Monoclinic MgAlBF8 from first principles

MgAlBF8 was built from MgB2F8 (C2/m; itself a constructed crystal) by replacing 50% of the B by Al in an ordered pattern.

How was it computed?
Structure relaxed by rVV10 in a DFT program. Relaxed separately: the hybrid HSE06+D3(BJ).

Computing times, on virtual CPUs of a shared AMD EPYC server
Method | k-points | One run
rVV10 | 6×6×5 | 43 s on 1 CPU
r2SCAN+D3(BJ) | 6×6×5 | 31 s on 1 CPU
DD-RSH-CAM | 4×4×3 | 96 s on 1 CPU
HSE06+D3(BJ) | 3×3×3 | 38 s on 1 CPU
One run is the wall time to compute the 11-atom cell from scratch, at fixed geometry with those k-points, plus any analysis of its bands, orbitals and charges, which differs between methods. One run of DD-RSH-CAM leaves out the run for its permittivity. Semilocal runs correct the energies, forces and stresses of HSE06+D3(BJ) for a coarse k-mesh, and a single run's time leaves them out.

The relaxed crystal lies within 0.1 Å of the higher symmetry P3m1. In a test of crystals so near a higher symmetry, about one in twenty had stopped over 1 meV per atom short of its minimum. HSE06+D3(BJ): In tests on layered crystals, this functional made a layer's own lattice about 1% too small, and put the layers about 3% too close. The HSE06+D3(BJ) k-mesh is coarse, which can put its gap about 0.05 eV off. The geometry comes from the rVV10 functional, which tends to make lattice constants too large, by up to about 3%.

Where are the atoms?
data_MgAlBF8
_symmetry_space_group_name_H-M 'Cm'
_symmetry_Int_Tables_number 8
_cell_length_a 9.308
_cell_length_b 5.37
_cell_length_c 5.685
_cell_angle_alpha 90
_cell_angle_beta 90.07
_cell_angle_gamma 90
loop_
_atom_site_label
_atom_site_fract_x
_atom_site_fract_y
_atom_site_fract_z
Al1 0.6663 0 0.3078
B1 0.3339 0 0.7056
F1 0.8326 0 0.1841
F2 0.1903 0 0.7986
F3 0.6683 0 0.6008
F4 0.3313 0 0.4632
F5 0.4073 0.217 0.7922
F6 0.0813 0.2488 0.1899
Mg1 0 0 0.9757

What does the calculation predict?
Property | rVV10 | HSE06+D3(BJ)
Band gap (eV) | 6.98 | 9.74
Formation energy (eV/atom) | −3.351 | −3.397
Volume per atom (Å³) | 12.92 | 12.90
Bulk modulus (GPa) | n/a | 28

In rVV10 the gap is nearly direct; the valence edge is mainly F p; the conduction edge is mainly Mg s and Al s. The hybrid DD-RSH-CAM in a DFT program disagrees on the band gap, giving 15.04 eV.

What is known of its stability?
At 0 K, rVV10 finds a vibration that is very soft or unstable, though HSE06+D3(BJ) finds no imaginary vibration at the zone centre. Its rVV10 energy of mixing from MgB2F8 and MgAl2F8 in the C2/m structure is +10 meV/atom.